Relaxed structures: Zr8RhPd3

In Zr8RhPd3, one Pd atom in 12 (site 2 of 2) was replaced by Cd or Pt. All runs used one cell of 48 atoms, in which the atoms and the lattice relaxed.

Zr8RhPd3 (P4/mmm), relaxed in r2SCAN:
{"group": "P4/mmm", "cell": {"a": 3.32, "c": 21.607}, "sites": [["Pd", "1b", 0, 0, 0.5], ["Pd", "2h", 0.5, 0.5, 0.2481], ["Rh", "1a", 0, 0, 0], ["Zr", "2g", 0, 0, 0.1691], ["Zr", "2g", 0, 0, 0.3267], ["Zr", "2h", 0.5, 0.5, 0.0751], ["Zr", "2h", 0.5, 0.5, 0.4211]]}

Zr8RhPd3 (P4/mmm), relaxed in PBEsol:
{"group": "P4/mmm", "cell": {"a": 3.297, "c": 21.238}, "sites": [["Pd", "1b", 0, 0, 0.5], ["Pd", "2h", 0.5, 0.5, 0.248], ["Rh", "1a", 0, 0, 0], ["Zr", "2g", 0, 0, 0.1693], ["Zr", "2g", 0, 0, 0.3267], ["Zr", "2h", 0.5, 0.5, 0.0753], ["Zr", "2h", 0.5, 0.5, 0.4212]]}

Cd substituting for Pd (site 2 of 2) in Zr8RhPd3 (P4/mmm), 1 in 12, relaxed in r2SCAN:
{"group": "I4mm", "cell": {"a": 6.624, "c": 43.784}, "sites": [["Cd", "2a", 0, 0, 0.374], ["Pd", "2a", 0, 0, 0.1258], ["Pd", "2a", 0, 0, 0.6262], ["Pd", "2a", 0, 0, 0.8736], ["Pd", "4b", 0, 0.5, 0.1259], ["Pd", "4b", 0, 0.5, 0.3744], ["Pd", "8c", 0.2468, 0.2468, 0.5013], ["Rh", "8c", 0.2487, 0.2487, 0.2487], ["Zr", "2a", 0, 0, 0.0402], ["Zr", "2a", 0, 0, 0.2118], ["Zr", "2a", 0, 0, 0.2868], ["Zr", "2a", 0, 0, 0.461], ["Zr", "2a", 0, 0, 0.5405], ["Zr", "2a", 0, 0, 0.7112], ["Zr", "2a", 0, 0, 0.7851], ["Zr", "2a", 0, 0, 0.9634], ["Zr", "4b", 0, 0.5, 0.0402], ["Zr", "4b", 0, 0.5, 0.2116], ["Zr", "4b", 0, 0.5, 0.2857], ["Zr", "4b", 0, 0.5, 0.4624], ["Zr", "8c", 0.2446, 0.2446, 0.9152], ["Zr", "8c", 0.2451, 0.2451, 0.8329], ["Zr", "8c", 0.2496, 0.2496, 0.165], ["Zr", "8c", 0.2497, 0.2497, 0.087]]}

Cd substituting for Pd (site 2 of 2) in Zr8RhPd3 (P4/mmm), 1 in 12, relaxed in PBEsol:
{"group": "I4mm", "cell": {"a": 6.586, "c": 42.918}, "sites": [["Cd", "2a", 0, 0, 0.3746], ["Pd", "2a", 0, 0, 0.1261], ["Pd", "2a", 0, 0, 0.626], ["Pd", "2a", 0, 0, 0.8726], ["Pd", "4b", 0, 0.5, 0.126], ["Pd", "4b", 0, 0.5, 0.3742], ["Pd", "8c", 0.2431, 0.2431, 0.5012], ["Rh", "8c", 0.2486, 0.2486, 0.2488], ["Zr", "2a", 0, 0, 0.0398], ["Zr", "2a", 0, 0, 0.2117], ["Zr", "2a", 0, 0, 0.2869], ["Zr", "2a", 0, 0, 0.4604], ["Zr", "2a", 0, 0, 0.5408], ["Zr", "2a", 0, 0, 0.7114], ["Zr", "2a", 0, 0, 0.7856], ["Zr", "2a", 0, 0, 0.9639], ["Zr", "4b", 0, 0.5, 0.0401], ["Zr", "4b", 0, 0.5, 0.2116], ["Zr", "4b", 0, 0.5, 0.2861], ["Zr", "4b", 0, 0.5, 0.4622], ["Zr", "8c", 0.2431, 0.2431, 0.915], ["Zr", "8c", 0.2459, 0.2459, 0.8331], ["Zr", "8c", 0.2491, 0.2491, 0.087], ["Zr", "8c", 0.2499, 0.2499, 0.165]]}

Pt substituting for Pd (site 2 of 2) in Zr8RhPd3 (P4/mmm), 1 in 12, relaxed in r2SCAN:
{"group": "I4mm", "cell": {"a": 6.644, "c": 43.149}, "sites": [["Pd", "2a", 0, 0, 0.126], ["Pd", "2a", 0, 0, 0.6261], ["Pd", "2a", 0, 0, 0.874], ["Pd", "4b", 0, 0.5, 0.126], ["Pd", "4b", 0, 0.5, 0.3741], ["Pd", "8c", 0.2499, 0.2499, 0.4999], ["Pt", "2a", 0, 0, 0.3739], ["Rh", "8c", 0.25, 0.25, 0.7501], ["Zr", "2a", 0, 0, 0.0393], ["Zr", "2a", 0, 0, 0.2126], ["Zr", "2a", 0, 0, 0.2879], ["Zr", "2a", 0, 0, 0.4602], ["Zr", "2a", 0, 0, 0.5394], ["Zr", "2a", 0, 0, 0.7124], ["Zr", "2a", 0, 0, 0.7876], ["Zr", "2a", 0, 0, 0.9605], ["Zr", "4b", 0, 0.5, 0.0394], ["Zr", "4b", 0, 0.5, 0.2125], ["Zr", "4b", 0, 0.5, 0.2877], ["Zr", "4b", 0, 0.5, 0.4604], ["Zr", "8c", 0.2497, 0.2497, 0.3347], ["Zr", "8c", 0.2497, 0.2497, 0.4131], ["Zr", "8c", 0.2499, 0.2499, 0.1655], ["Zr", "8c", 0.25, 0.25, 0.0866]]}

Pt substituting for Pd (site 2 of 2) in Zr8RhPd3 (P4/mmm), 1 in 12, relaxed in PBEsol:
{"group": "I4mm", "cell": {"a": 6.6, "c": 42.401}, "sites": [["Pd", "2a", 0, 0, 0.126], ["Pd", "2a", 0, 0, 0.626], ["Pd", "2a", 0, 0, 0.8739], ["Pd", "4b", 0, 0.5, 0.126], ["Pd", "4b", 0, 0.5, 0.374], ["Pd", "8c", 0.2495, 0.2495, 0.4999], ["Pt", "2a", 0, 0, 0.374], ["Rh", "8c", 0.2499, 0.2499, 0.2501], ["Zr", "2a", 0, 0, 0.0393], ["Zr", "2a", 0, 0, 0.2125], ["Zr", "2a", 0, 0, 0.288], ["Zr", "2a", 0, 0, 0.4602], ["Zr", "2a", 0, 0, 0.5394], ["Zr", "2a", 0, 0, 0.7123], ["Zr", "2a", 0, 0, 0.7877], ["Zr", "2a", 0, 0, 0.9606], ["Zr", "4b", 0, 0.5, 0.0394], ["Zr", "4b", 0, 0.5, 0.2124], ["Zr", "4b", 0, 0.5, 0.2878], ["Zr", "4b", 0, 0.5, 0.4605], ["Zr", "8c", 0.2497, 0.2497, 0.3348], ["Zr", "8c", 0.2499, 0.2499, 0.4132], ["Zr", "8c", 0.2499, 0.2499, 0.1654], ["Zr", "8c", 0.2499, 0.2499, 0.0866]]}
